Relaxed structures from a DFT study of these cases:
- the reaction O-H* + Mo(NtBu)2(NMe2)2 → O-Mo(NtBu)2(NMe2)* + HNMe2 (Mo(NtBu)2(NMe2)2 = bis(tert-butylimido)bis(dimethylamido)molybdenum) at a full inhibitor layer of (dimethylamino)trimethylsilane (bound by SiMe3(NMe2) + H* → SiC3H9* + C2H7N; 2.8 per nm²), less one molecule per cell, on amorphous SiO2 with 4.1 OH per nm²
- bis(tert-butylimido)bis(dimethylamido)molybdenum adsorbed on a full inhibitor layer of (dimethylamino)trimethylsilane (bound by SiMe3(NMe2) + H* → SiC3H9* + C2H7N; 2.8 per nm²), less one molecule per cell, on amorphous SiO2 with 4.1 OH per nm²
- the reaction O-[C3H9Si]* + Mo(NtBu)2(NMe2)2 → O-Mo(NtBu)2(NMe2)* + [C3H9Si]NMe2 (Mo(NtBu)2(NMe2)2 = bis(tert-butylimido)bis(dimethylamido)molybdenum) at a full inhibitor layer of (dimethylamino)trimethylsilane (bound by SiMe3(NMe2) + H* → SiC3H9* + C2H7N; 2.8 per nm²), less one molecule per cell, on amorphous SiO2 with 4.1 OH per nm²
- the reaction O-[C3H9Si]* + Mo(NtBu)2(NMe2)2 → O-Mo(NtBu)2(NMe2)* + [C3H9Si]NMe2 (Mo(NtBu)2(NMe2)2 = bis(tert-butylimido)bis(dimethylamido)molybdenum) at a full inhibitor layer of (dimethylamino)trimethylsilane (bound by SiMe3(NMe2) + H* → SiC3H9* + C2H7N; 2.8 per nm²) on amorphous SiO2 with 4.1 OH per nm²
- the reaction O-H* + Mo(NtBu)2(NMe2)2 → O-Mo(NtBu)2(NMe2)* + HNMe2 (Mo(NtBu)2(NMe2)2 = bis(tert-butylimido)bis(dimethylamido)molybdenum) at a full inhibitor layer of (dimethylamino)trimethylsilane (bound by SiMe3(NMe2) + H* → SiC3H9* + C2H7N; 2.8 per nm²) on amorphous SiO2 with 4.1 OH per nm²
- bis(tert-butylimido)bis(dimethylamido)molybdenum adsorbed on a full inhibitor layer of (dimethylamino)trimethylsilane (bound by SiMe3(NMe2) + H* → SiC3H9* + C2H7N; 2.8 per nm²) on amorphous SiO2 with 4.1 OH per nm²

They can include metastable forms and reference structures, such as a clean host or a free molecule. Learned potentials proposed many of the starting structures, and made any amorphous part.

A slab (C22H67MoN3O60Si33), relaxed in r2SCAN+rVV10 with the first 34 atoms held:
186
Lattice="12.0481 0 0 -0.1842 12.0409 0 0 0 32.5" pbc="T T F"
H 6.495 8.504 6
H 1.397 2.37 6.221
H 5.891 4.253 6.189
H 11.44 11.547 6.236
O 0.269 11.591 6.618
O 0.771 2.226 6.933
O 8.161 3.645 7.092
H 10.633 4.226 7.212
Si 6.606 3.958 7.436
Si 6.571 8.685 7.449
Si 0.771 0.764 7.654
O 7.192 10.182 7.744
H 2.94 4.14 7.884
Si 9.444 3.98 8.027
O 5.941 2.668 8.148
O 7.549 7.546 8.092
O 5.076 8.57 8.086
O 2.237 0.405 8.21
O 6.488 5.182 8.481
O 9.145 0.083 8.704
O 11.695 0.874 8.784
O 9.067 5.368 8.81
O 3.884 10.753 8.875
O 9.703 2.679 8.951
Si 7.654 6.183 8.968
Si 7.948 10.878 9.001
Si 3.326 0.06 9.347
Si 10.2 1.178 9.301
Si 4.285 9.267 9.312
O 8.806 9.659 9.647
O 2.968 8.441 9.835
O 6.863 11.426 10.101
O 5.329 9.28 10.562
O 2.308 11.819 10.685
Si 3.039 4.3 9.321
O 3.075 5.896 9.442
Si 5.36 2.503 9.646
O 4.47 1.158 9.659
O 4.392 3.733 10.003
O 1.814 3.607 10.12
O 7.378 6.379 10.588
Si 2.856 7.015 10.554
O 6.592 2.593 10.688
O 10.359 1.101 10.909
O 1.384 6.75 11.196
Si 9.182 9.475 11.222
O 10.631 10.089 11.516
Si 1.345 3.326 11.646
O 11.779 3.275 11.553
O 4.112 7.039 11.594
O 9.093 3.194 11.667
O 9.031 7.951 11.689
Si 7.109 11.49 11.701
Si 10.489 2.382 11.911
Si 7.659 2.462 11.882
Si 4.968 8.4 11.915
Si 7.7 7.076 12.038
Si 1.958 0.307 12.107
O 7.936 0.875 12.08
O 8.14 10.336 12.106
O 2 1.936 12.186
O 0.245 11.928 12.341
O 6.407 7.978 12.496
O 1.783 4.592 12.596
Si 1.169 6.107 12.675
O 5.829 11.267 12.662
Si 11.315 10.743 12.824
O 3.998 9.256 12.885
O 2.654 11.583 13.227
O 7.12 2.977 13.302
O 11.732 5.985 13.321
O 10.683 1.942 13.448
O 7.99 6.222 13.401
O 0.169 9.526 13.395
H 4.421 2.96 13.461
O 1.862 7.265 13.601
Si 3.314 10.28 13.93
O 10.25 11.419 13.871
H 5.794 5.534 14.261
Si 1.059 8.523 14.293
Si 5.854 11.426 14.288
Si 10.169 0.866 14.546
C 4.043 2.84 14.48
H 3.073 3.345 14.513
H 8.14 9.096 14.501
O 6.134 0.936 14.621
H 4.076 5.615 14.629
O 8.819 8.415 14.614
H 3.88 1.783 14.669
Si 7.227 2.118 14.683
O 8.654 1.362 14.912
Si 11.469 6.282 14.919
Si 8.482 6.846 14.872
O 2.253 9.47 14.859
O 4.462 10.865 14.892
O 7.054 10.622 15.01
C 5.064 5.465 15.072
H 1.871 0.659 15.16
O 9.911 6.142 15.211
O -0.004 7.789 15.27
Si 5.117 3.722 15.724
O 6.709 3.143 15.804
H 5.259 6.273 15.768
O 10.97 0.902 15.934
O 0.271 5.288 15.873
H 2.725 6.825 15.857
H 11.69 10.069 15.995
H 1.673 2.133 16.091
C 1.716 1.045 16.169
O 7.56 6.616 16.18
H 9.495 10.439 16.238
H 5.938 8.344 16.567
Si 7.113 10.521 16.692
H 2.597 0.77 16.755
Si 0.161 0.339 16.879
H 9.101 3.152 16.917
C 2.577 6.697 16.928
C 0.055 10.523 16.893
H 1.092 10.197 16.999
H 4.86 9.634 17.119
C 8.887 10.192 17.107
H 5.75 0.383 17.206
C 5.874 9.239 17.19
H 7.443 0.893 17.265
H 10.352 4.337 17.277
Si 0.993 5.784 17.3
H 3.464 6.191 17.306
H 3.859 2.48 17.431
C 4.487 3.373 17.441
H 2.546 7.694 17.373
H 9.085 9.15 17.356
C 6.758 0.075 17.489
C 9.816 3.474 17.673
H 11.534 10.123 17.732
H 1.718 3.446 17.821
H -0.099 7.943 17.807
H 10.519 2.666 17.85
H 3.92 4.186 17.883
H 9.214 10.82 17.939
H 5.341 3.17 18.086
Mo 7.353 6.347 18.159
H 10.856 6.622 18.198
C 11.902 6.936 18.219
H 6.084 8.971 18.223
C 1.259 4.276 18.354
N 8.151 4.879 18.581
H 6.583 11.97 18.574
C 11.967 0.807 18.671
H 7.478 2.387 18.729
H 0.301 3.942 18.749
H 4.625 7.801 18.702
H 0.076 1.856 18.909
H 10.975 0.51 19.022
C 9.068 3.838 18.957
N 5.629 5.976 19.081
H 0.648 0.228 19.249
H 1.9 4.519 19.207
N 7.964 7.661 19.151
H 0.165 6.988 19.266
C 8.258 2.633 19.446
H 8.919 1.769 19.548
C 4.72 7.043 19.471
H 10.205 9.075 19.515
H 3.719 6.627 19.644
H 7.918 10.307 19.684
H 6.12 4.06 19.803
H 10.564 5.186 19.784
C 10.002 4.3 20.075
H 4.455 4.57 20.12
C 5.497 4.906 20.062
H 10.707 3.502 20.322
H 7.803 2.833 20.418
H 5.044 7.524 20.407
H 10.409 7.582 20.435
C 8.371 8.3 20.384
C 9.882 8.534 20.404
H 6.559 9.499 20.482
C 7.641 9.645 20.503
H 9.426 4.531 20.973
H 5.785 5.259 21.064
H 10.157 9.113 21.288
H 7.906 10.132 21.445
H 8.463 6.434 21.48
H 6.903 7.26 21.599
C 7.983 7.408 21.569
H 8.296 7.872 22.508

A slab (C12H44O60Si33), relaxed in r2SCAN+rVV10 with the first 34 atoms held:
149
Lattice="12.0481 0 0 -0.1842 12.0409 0 0 0 27.5" pbc="T T F"
H 6.495 8.504 6
H 1.397 2.37 6.221
H 5.891 4.253 6.189
H 11.44 11.547 6.235
O 0.269 11.591 6.618
O 0.771 2.226 6.933
O 8.161 3.645 7.092
H 10.633 4.226 7.212
Si 6.606 3.958 7.436
Si 6.571 8.685 7.449
Si 0.771 0.764 7.654
O 7.192 10.182 7.743
H 2.94 4.14 7.884
Si 9.444 3.98 8.027
O 5.941 2.668 8.148
O 7.549 7.546 8.092
O 5.076 8.57 8.086
O 2.237 0.405 8.21
O 6.488 5.182 8.481
O 9.145 0.083 8.704
O 11.695 0.874 8.784
O 9.067 5.368 8.81
O 3.884 10.753 8.875
O 9.703 2.679 8.951
Si 7.654 6.183 8.968
Si 7.948 10.878 9
Si 3.326 0.06 9.347
Si 10.2 1.178 9.301
Si 4.285 9.267 9.312
O 8.806 9.659 9.647
O 2.968 8.441 9.835
O 6.863 11.426 10.101
O 5.329 9.28 10.562
O 2.308 11.819 10.685
Si 3.009 4.298 9.328
O 3.027 5.894 9.453
O 4.472 1.161 9.663
Si 5.357 2.517 9.658
O 4.372 3.74 9.992
O 1.793 3.604 10.15
O 7.297 6.457 10.514
Si 2.856 7.017 10.569
O 6.547 2.643 10.758
O 10.334 1.098 10.91
Si 9.208 9.49 11.215
O 1.412 6.767 11.268
O 10.68 10.045 11.512
O 11.748 3.251 11.583
O 4.142 7.03 11.576
Si 1.316 3.312 11.674
O 9.018 7.971 11.704
Si 7.107 11.481 11.718
O 9.048 3.179 11.768
Si 10.453 2.357 11.94
Si 7.685 7.08 11.941
Si 4.98 8.395 11.912
Si 7.599 2.468 11.973
Si 1.998 0.293 12.128
O 7.893 0.883 12.076
O 8.192 10.371 12.097
O 1.997 1.926 12.211
O 0.304 11.86 12.376
O 6.42 7.962 12.523
O 1.735 4.569 12.642
Si 1.186 6.107 12.742
Si 11.385 10.658 12.832
O 5.899 11.227 12.771
O 4.006 9.241 12.876
O 8.002 5.957 13.041
O 2.741 11.597 13.237
O 10.686 1.855 13.45
O 7.054 2.883 13.443
O 11.733 6.083 13.354
O 0.219 9.413 13.376
O 1.941 7.204 13.689
Si 3.358 10.271 13.943
O 10.331 11.314 13.899
Si 1.138 8.482 14.338
Si 5.907 11.34 14.414
Si 10.184 0.762 14.533
Si 8.339 6.161 14.626
O 9.727 6.998 14.747
O 6.055 0.863 14.799
O 8.632 1.15 14.829
Si 7.232 1.962 14.782
H 4.14 3.165 14.752
H 4.889 4.767 14.772
H 6.678 7.633 14.751
H 1.883 0.985 14.938
Si 11.259 6.521 14.87
O 2.292 9.475 14.869
O 4.508 10.745 14.953
O 7.1 10.548 15.134
O 7.118 6.987 15.314
C 4.415 4.005 15.396
O 8.638 4.799 15.4
O 0.107 7.803 15.38
H 1.269 2.52 15.548
H 7.952 4.189 15.727
C 1.615 1.526 15.847
H 3.488 4.43 15.792
O 10.925 0.887 15.948
O 11.501 5.323 15.902
H 0.096 10.317 16.031
O 6.975 2.904 16.076
H 9.837 10.052 16.239
H 2.53 1.643 16.428
H 9.085 8.478 16.435
Si 0.284 0.633 16.791
Si 5.544 3.479 16.776
C 9.111 9.491 16.828
Si 7.461 10.313 16.759
C 0.389 10.845 16.935
H 5.942 8.36 17.006
H 1.439 10.618 17.133
H 4.606 1.223 17.258
H 6.493 5.716 17.282
H 8.63 0.483 17.372
H 10.224 3.002 17.361
H 6.871 0.52 17.524
H 1.543 3.844 17.523
C 6.101 9.302 17.532
H 5.157 9.852 17.543
Si 11.467 5.155 17.556
C 7.571 11.94 17.664
C 4.794 2.137 17.825
H 1.819 5.564 17.811
H 11.84 10.434 17.751
H 9.197 4.338 17.868
C 6.043 4.904 17.855
H 9.472 9.454 17.859
C 10.182 3.886 17.998
C 1.165 4.72 18.053
H 9.969 7.042 18.112
H 11.646 7.591 18.06
H 3.84 2.488 18.23
H 5.162 5.307 18.363
C 10.996 6.767 18.361
C 0.115 1.253 18.537
H 0.161 2.333 18.645
H 6.75 4.584 18.625
H 6.362 9.062 18.567
H 5.438 1.89 18.672
H 7.651 11.727 18.735
H 11.225 0.906 18.977
H 10.273 3.567 19.039
H 0.932 0.821 19.123
H 1.252 4.531 19.126
H 11.052 6.667 19.448

A slab (C24H74MoN4O60Si33), relaxed in r2SCAN+rVV10 with the first 34 atoms held:
196
Lattice="12.0481 0 0 -0.1842 12.0409 0 0 0 32.5" pbc="T T F"
H 6.495 8.504 6
H 1.397 2.37 6.221
H 5.891 4.253 6.189
H 11.44 11.547 6.236
O 0.269 11.591 6.618
O 0.771 2.226 6.933
O 8.161 3.645 7.092
H 10.633 4.226 7.212
Si 6.606 3.958 7.436
Si 6.571 8.685 7.449
Si 0.771 0.764 7.654
O 7.192 10.182 7.744
H 2.94 4.14 7.884
Si 9.444 3.98 8.027
O 5.941 2.668 8.148
O 7.549 7.546 8.092
O 5.076 8.57 8.086
O 2.237 0.405 8.21
O 6.488 5.182 8.481
O 9.145 0.083 8.704
O 11.695 0.874 8.784
O 9.067 5.368 8.81
O 3.884 10.753 8.875
O 9.703 2.679 8.951
Si 7.654 6.183 8.968
Si 7.948 10.878 9.001
Si 3.326 0.06 9.347
Si 10.2 1.178 9.301
Si 4.285 9.267 9.312
O 8.806 9.659 9.647
O 2.968 8.441 9.835
O 6.863 11.426 10.101
O 5.329 9.28 10.562
O 2.308 11.819 10.685
Si 2.998 4.311 9.332
O 2.953 5.902 9.508
O 4.465 1.172 9.665
Si 5.353 2.528 9.659
O 4.376 3.764 9.98
O 1.796 3.578 10.138
O 7.347 6.427 10.532
Si 2.812 7.036 10.625
O 6.543 2.653 10.765
O 10.365 1.128 10.908
Si 9.231 9.516 11.201
O 1.399 6.766 11.404
O 10.702 10.105 11.423
O 11.797 3.286 11.634
O 4.127 7.046 11.599
O 9.072 3.21 11.719
Si 1.373 3.331 11.685
O 9.078 7.991 11.669
Si 7.123 11.498 11.715
Si 10.481 2.397 11.924
Si 7.631 2.486 11.95
Si 7.763 7.078 11.94
Si 5.006 8.388 11.914
Si 2.028 0.328 12.124
O 7.928 0.9 12.053
O 8.197 10.372 12.093
O 2.066 1.954 12.217
O 0.312 11.958 12.354
O 6.458 7.934 12.487
O 1.879 4.566 12.636
Si 11.42 10.711 12.738
O 5.912 11.279 12.771
Si 1.276 6.069 12.903
O 4.073 9.264 12.898
O 8.199 6.019 13.074
O 0.318 9.497 13.225
O 2.775 11.637 13.226
O 10.65 1.893 13.441
O 7.129 2.911 13.437
O -0.045 5.8 13.813
O 1.97 7.28 13.759
O 10.309 11.318 13.774
Si 3.384 10.305 13.929
H 7.455 8.512 14.289
Si 1.114 8.574 14.302
Si 5.914 11.383 14.414
Si 10.177 0.735 14.463
Si 8.45 6.495 14.627
H 4.21 2.933 14.693
O 8.21 8.089 14.711
O 6.079 0.905 14.803
O 8.641 1.131 14.841
Si 7.271 1.992 14.781
O 2.285 9.552 14.834
H 4.664 4.635 14.869
O 4.514 10.796 14.96
O 7.104 10.56 15.092
O 9.935 6.268 15.195
O -0.071 8.022 15.234
Si 11.541 6.442 15.291
C 4.324 3.749 15.411
H 2.083 1.023 15.497
H 7.371 4.747 15.569
O 7.387 5.716 15.563
H 9.782 9.733 15.588
O 10.968 0.79 15.838
H 1.219 2.515 15.845
H 3.333 3.96 15.818
H 3.574 7.401 15.867
H 0.067 10.355 15.916
O 7.002 2.962 16.055
H 9.35 4.095 16.169
H 2.564 6.003 16.238
C 1.559 1.575 16.285
H 11.02 3.593 16.269
C 9.419 9.825 16.607
Si 7.599 10.147 16.643
O 0.095 5.868 16.659
C 3.078 6.857 16.681
H 6.651 7.829 16.715
Si 5.507 3.302 16.773
C 10.075 3.596 16.807
H 1.554 10.694 16.786
C 0.474 10.789 16.827
Si 0.147 0.517 16.89
H 9.745 2.568 16.94
H 2.298 1.802 17.054
H 9.691 8.908 17.13
H 3.299 9.449 17.138
H 9.943 10.649 17.086
H 4.65 0.985 17.211
C 6.545 8.753 17.283
H 5.494 9.047 17.268
H 7.956 0.475 17.436
H 3.865 6.491 17.355
N 2.138 7.721 17.372
H 0.598 3.594 17.526
H 6.107 5.615 17.49
H 0.101 10.164 17.639
C 4.895 1.873 17.796
H 9.779 6.886 17.816
C 7.295 11.594 17.781
C 2.85 8.846 17.938
H 6.232 11.783 17.92
C 5.758 4.7 17.966
H 8.255 6.022 18.027
H 3.99 2.199 18.319
H 6.812 8.54 18.323
Si 10.093 4.489 18.436
H 4.786 4.908 18.415
C 9.264 6.149 18.426
Mo 0.855 6.685 18.505
H 2.182 9.477 18.517
C 11.461 0.839 18.575
H 5.626 1.605 18.561
C 0.763 3.749 18.583
H 3.663 8.512 18.597
H 10.631 0.139 18.7
H 11.05 1.836 18.69
H 1.76 4.174 18.718
H 6.439 4.436 18.777
H 7.716 11.354 18.763
H 0.747 2.795 19.108
H 8.184 3.115 19.067
N 11.783 4.673 19.121
H 10.382 10.17 19.109
N 11.865 7.932 19.162
H 0.122 0.652 19.386
H 9.177 6.544 19.441
C 9.067 3.442 19.624
H 4.64 6.7 19.62
H 9.379 8.85 19.702
N 1.997 6.309 19.802
H 0.727 10.393 19.855
H 9.558 2.538 19.984
H 3.737 4.241 19.961
C 10.199 9.521 19.96
C 11.46 8.729 20.312
H 8.721 4.007 20.492
C 11.712 4.514 20.588
C 4.22 6.908 20.602
H 3.984 7.971 20.66
C 0.545 9.696 20.673
H 9.896 10.136 20.812
H 11.507 3.472 20.856
C 3.342 4.583 20.916
C 2.954 6.071 20.859
H 1.466 9.146 20.868
H 0.604 4.818 21.036
H 10.922 5.14 20.997
H 2.488 3.955 21.175
H 10.28 7.203 21.295
H 4.973 6.677 21.36
C 11.15 7.826 21.507
H 0.276 10.271 21.562
H 4.114 4.433 21.675
H -0.052 7.186 21.738
C 2.407 6.481 22.235
H 2.126 7.534 22.243
H 10.92 8.439 22.382
H 1.538 5.887 22.523
H 3.18 6.329 22.992

A slab (C19H59MoN3O60Si32), relaxed in r2SCAN+rVV10 with the first 34 atoms held:
174
Lattice="12.0481 0 0 -0.1842 12.0409 0 0 0 32.5" pbc="T T F"
H 6.495 8.504 6
H 1.397 2.37 6.221
H 5.891 4.253 6.189
H 11.44 11.547 6.236
O 0.269 11.591 6.618
O 0.771 2.226 6.933
O 8.161 3.645 7.092
H 10.633 4.226 7.212
Si 6.606 3.958 7.436
Si 6.571 8.685 7.449
Si 0.771 0.764 7.654
O 7.192 10.182 7.744
H 2.94 4.14 7.884
Si 9.444 3.98 8.027
O 5.941 2.668 8.148
O 7.549 7.546 8.092
O 5.076 8.57 8.086
O 2.237 0.405 8.21
O 6.488 5.182 8.481
O 9.145 0.083 8.704
O 11.695 0.874 8.784
O 9.067 5.368 8.81
O 3.884 10.753 8.875
O 9.703 2.679 8.951
Si 7.654 6.183 8.968
Si 7.948 10.878 9.001
Si 3.326 0.06 9.347
Si 10.2 1.178 9.301
Si 4.285 9.267 9.312
O 8.806 9.659 9.647
O 2.968 8.441 9.835
O 6.863 11.426 10.101
O 5.329 9.28 10.562
O 2.308 11.819 10.685
Si 3.015 4.298 9.329
O 2.996 5.892 9.48
O 4.468 1.166 9.663
Si 5.36 2.518 9.659
O 4.387 3.754 9.987
O 1.811 3.569 10.136
O 7.325 6.425 10.531
Si 2.844 7.025 10.589
O 6.548 2.633 10.765
O 10.352 1.111 10.908
Si 9.218 9.49 11.203
O 1.412 6.78 11.323
O 10.695 10.051 11.447
O 11.784 3.273 11.588
O 4.137 7.039 11.587
O 9.064 3.195 11.716
Si 1.356 3.31 11.672
O 9.047 7.967 11.678
Si 7.116 11.484 11.716
Si 10.475 2.388 11.914
Si 7.718 7.075 11.948
Si 4.985 8.398 11.921
Si 7.626 2.473 11.96
Si 2.006 0.296 12.132
O 7.912 0.884 12.082
O 8.189 10.356 12.089
O 2.025 1.927 12.223
O 0.299 11.891 12.351
O 6.436 7.957 12.498
O 1.831 4.565 12.618
Si 1.236 6.082 12.791
Si 11.378 10.681 12.77
O 5.894 11.237 12.753
O 4.015 9.237 12.909
O 8.096 6.015 13.101
O 2.729 11.591 13.25
O 0.216 9.451 13.338
O 10.671 1.902 13.432
O 7.131 2.918 13.44
O 11.826 5.91 13.483
O 1.916 7.229 13.742
O 10.252 11.33 13.757
Si 3.345 10.269 13.966
Si 1.071 8.51 14.34
H 7.539 8.594 14.35
Si 5.914 11.365 14.395
Si 10.195 0.75 14.465
Si 8.381 6.481 14.649
H 4.177 3.413 14.66
O 6.105 0.891 14.76
Si 7.275 2.004 14.788
O 8.249 8.085 14.754
O 8.679 1.192 14.878
O 2.24 9.501 14.89
H 4.924 4.984 14.986
Si 11.469 6.301 15.047
O 4.515 10.769 14.952
O 9.877 6.145 15.145
O 7.135 10.574 15.071
H 0.979 2.975 15.306
O -0.046 7.847 15.311
C 4.425 4.13 15.447
O 7.348 5.75 15.649
H 7.403 4.784 15.723
O 11.083 0.712 15.788
H 9.921 10.148 15.772
H 1.945 1.629 15.934
H 3.478 4.474 15.874
O 6.982 2.965 16.059
C 1.232 2.412 16.208
O 0.141 5.399 16.169
H 10.212 3.6 16.636
H 4.635 1.009 16.717
C 9.436 9.833 16.695
Si 7.626 10.269 16.657
Si 5.484 3.349 16.762
H 6.528 8.024 16.845
H 9.611 8.764 16.789
H 1.72 3.108 16.893
Si 11.752 1.675 16.954
H 3.328 8.163 17.109
H 5.42 9.369 17.163
C 6.437 9 17.326
H 8.265 0.575 17.355
C 4.646 1.829 17.435
H 1.369 9.59 17.368
C 10.484 2.936 17.461
H 9.93 10.351 17.521
H 6.573 0.155 17.649
H 3.608 2.085 17.646
C 7.409 11.817 17.674
H 9.573 2.453 17.826
H 6.463 5.369 17.828
H 3.341 6.556 17.85
Mo 0.457 5.996 18.032
N 1.529 7.608 18.033
C 2.98 7.577 17.968
H 0.604 11.796 18.071
C 5.867 4.519 18.16
H 8.54 7.095 18.191
H -0.069 8.961 18.186
C 1.018 8.957 18.192
H 10.869 3.565 18.267
C 0.089 0.535 18.378
H 5.094 1.483 18.368
H 6.569 8.864 18.402
H 4.936 4.91 18.579
H 11.224 0.048 18.733
H 7.647 11.58 18.716
N 11.024 6.436 18.84
H 3.427 8.008 18.874
H 6.402 4.007 18.964
N 1.399 4.85 18.984
H 9.244 8.485 19.033
H 8.907 4.779 19.085
H 1.379 9.401 19.131
H 0.529 1.065 19.225
C 8.86 7.474 19.163
H 2.283 2.345 19.438
H 3.652 3.458 19.517
C 9.924 6.56 19.77
H 7.99 7.511 19.823
C 2.756 3.124 20.036
C 9.294 5.186 20.019
C 1.794 4.29 20.26
H 0.02 3.055 20.448
H 10.017 4.482 20.429
H 3.38 5.748 20.517
H 8.465 5.288 20.723
H 10.906 8.144 20.872
H 3.053 2.691 20.994
C 0.571 3.793 21.033
C 2.5 5.394 21.058
C 10.444 7.176 21.074
H 1.827 6.24 21.209
H 11.952 4.623 21.258
H 11.188 6.534 21.544
H 9.618 7.324 21.773
H 0.879 3.331 21.973
H 2.819 5.016 22.032

A slab (C21H66MoN4O60Si32), relaxed in r2SCAN+rVV10 with the first 34 atoms held:
184
Lattice="12.0481 0 0 -0.1842 12.0409 0 0 0 32.5" pbc="T T F"
H 6.495 8.504 6
H 1.397 2.37 6.221
H 5.891 4.253 6.189
H 11.44 11.547 6.236
O 0.269 11.591 6.618
O 0.771 2.226 6.933
O 8.161 3.645 7.092
H 10.633 4.226 7.212
Si 6.606 3.958 7.436
Si 6.571 8.685 7.449
Si 0.771 0.764 7.654
O 7.192 10.182 7.744
H 2.94 4.14 7.884
Si 9.444 3.98 8.027
O 5.941 2.668 8.148
O 7.549 7.546 8.092
O 5.076 8.57 8.086
O 2.237 0.405 8.21
O 6.488 5.182 8.481
O 9.145 0.083 8.704
O 11.695 0.874 8.784
O 9.067 5.368 8.81
O 3.884 10.753 8.875
O 9.703 2.679 8.951
Si 7.654 6.183 8.968
Si 7.948 10.878 9.001
Si 3.326 0.06 9.347
Si 10.2 1.178 9.301
Si 4.285 9.267 9.312
O 8.806 9.659 9.647
O 2.968 8.441 9.835
O 6.863 11.426 10.101
O 5.329 9.28 10.562
O 2.308 11.819 10.685
Si 3.015 4.304 9.326
O 3.049 5.9 9.446
O 4.471 1.16 9.66
Si 5.355 2.515 9.656
O 4.373 3.739 9.991
O 1.796 3.623 10.15
O 7.29 6.455 10.515
Si 2.864 7.018 10.565
O 6.539 2.636 10.759
O 10.336 1.101 10.908
O 1.414 6.772 11.247
Si 9.213 9.48 11.211
O 11.733 3.28 11.543
O 10.691 10.023 11.499
O 4.14 7.035 11.582
O 9.034 3.188 11.743
Si 1.301 3.329 11.667
O 9.01 7.962 11.705
Si 7.112 11.473 11.721
Si 10.447 2.38 11.91
Si 7.673 7.077 11.943
Si 4.972 8.404 11.918
Si 7.596 2.461 11.966
Si 2 0.296 12.131
O 7.897 0.878 12.071
O 8.202 10.365 12.092
O 1.967 1.932 12.198
O 0.319 11.829 12.381
O 6.411 7.96 12.531
O 1.701 4.586 12.644
Si 1.173 6.135 12.724
Si 11.373 10.647 12.828
O 5.918 11.209 12.788
O 3.988 9.253 12.875
O 7.986 5.944 13.041
O 11.708 6.155 13.304
O 2.756 11.63 13.254
O 10.689 1.894 13.42
O 7.062 2.871 13.441
O 0.156 9.393 13.427
O 1.932 7.227 13.675
O 10.296 11.334 13.842
Si 3.355 10.286 13.953
Si 1.119 8.482 14.36
Si 5.934 11.314 14.436
Si 10.206 0.779 14.487
H 4.342 3.367 14.592
Si 8.337 6.142 14.62
H 5.197 4.908 14.735
O 9.695 7.027 14.725
O 6.082 0.842 14.81
O 8.659 1.153 14.82
Si 7.251 1.948 14.779
Si 11.228 6.533 14.837
H 6.606 7.52 14.82
H 1.866 1.775 14.907
O 2.257 9.511 14.868
O 4.526 10.718 14.96
O 7.138 10.534 15.149
H 0.872 3.208 15.236
C 4.606 4.171 15.286
O 7.086 6.871 15.347
O 8.715 4.772 15.384
O 0.124 7.744 15.409
H 3.677 4.656 15.591
C 1.405 2.372 15.697
H 8.037 4.149 15.724
O 11.382 5.257 15.817
O 11.013 0.895 15.853
H 10.551 4.758 15.886
O 7.023 2.907 16.067
H 9.489 8.791 16.157
H 2.215 2.792 16.297
H 10.085 10.444 16.333
H 2.625 7.253 16.419
H 1.332 11.263 16.509
Si 5.578 3.509 16.731
C 9.385 9.709 16.735
Si 7.645 10.336 16.743
Si 0.272 1.353 16.759
H 4.228 6.722 16.94
H 4.445 1.298 16.953
H 1.397 5.372 17.214
H 6.493 8.164 17.157
H 8.5 0.635 17.339
C 3.314 7.232 17.275
C 0.925 11.843 17.341
H 6.608 5.643 17.472
H 3.568 8.255 17.544
H 5.45 9.543 17.529
H 6.769 0.373 17.601
C 4.7 2.126 17.618
C 6.473 9.165 17.586
H 2.901 4.569 17.721
C 7.571 11.952 17.67
H 9.687 9.494 17.764
H 11.242 3.285 17.878
H 0.233 11.197 17.888
H 1.939 0.043 18.01
C 6.106 4.802 17.953
C 2.122 5.277 18.034
H 3.776 2.498 18.068
H 11.239 7.429 18.102
C 11.672 2.334 18.201
H 5.318 1.739 18.431
N 2.701 6.555 18.393
H 5.243 5.197 18.497
H 6.728 9.079 18.646
H 10.903 1.776 18.74
H 6.789 4.366 18.689
H 11.051 5.779 18.702
H 9.662 6.886 18.713
H 7.754 11.743 18.729
H 3.459 10.882 18.809
H 0.426 2.56 18.908
H 1.603 4.835 18.889
C 10.744 6.815 18.857
H 4.949 10.557 19.704
H 11.18 9.384 19.754
C 3.936 10.952 19.789
H 1.206 10.79 20.081
H 3.993 12.005 20.076
Mo 2.26 7.22 20.183
C 11.139 7.281 20.266
N 0.518 7.171 20.397
N 3.013 8.803 20.37
H 9.612 8.819 20.37
C 10.696 8.731 20.483
C 3.136 10.161 20.83
C 1.754 10.79 21.024
H 4.956 6.715 21.078
H 10.797 5.336 21.16
H 9.402 6.426 21.244
C 10.49 6.372 21.317
H 1.842 11.819 21.381
N 3.031 6.006 21.523
H 10.972 9.07 21.482
H 4.904 5.058 21.701
C 4.454 6.057 21.789
H 1.179 10.214 21.751
H 4.873 9.679 22.034
H 1.259 5.164 22.243
C 3.896 10.146 22.163
H 10.789 6.675 22.322
H 2.682 4.108 22.365
C 2.327 5.146 22.447
H 4.04 11.162 22.538
H 4.66 6.428 22.804
H 3.338 9.574 22.907
H 2.489 5.462 23.489
